Relaxed crystal structures

Hf2S (C2/m), relaxed in r2SCAN:
{"group": "C2/m", "cell": {"a": 14.992, "b": 3.382, "c": 9.735, "beta": 88.27}, "sites": [["Hf", "4i", 0.087, 0, 0.4326], ["Hf", "4i", 0.2195, 0, 0.1233], ["Hf", "4i", 0.2466, 0, 0.6265], ["Hf", "4i", 0.4189, 0, 0.2972], ["S", "4i", 0.1459, 0, 0.8781], ["S", "4i", 0.4039, 0, 0.7753]]}

Zr2Te (C2/m), relaxed in r2SCAN:
{"group": "C2/m", "cell": {"a": 15.444, "b": 3.854, "c": 10.171, "beta": 90}, "sites": [["Zr", "4i", 0.0793, 0, 0.409], ["Zr", "4i", 0.2118, 0, 0.124], ["Zr", "4i", 0.2663, 0, 0.6132], ["Zr", "4i", 0.4014, 0, 0.3569], ["Te", "4i", 0.1462, 0, 0.8548], ["Te", "4i", 0.4263, 0, 0.8102]]}
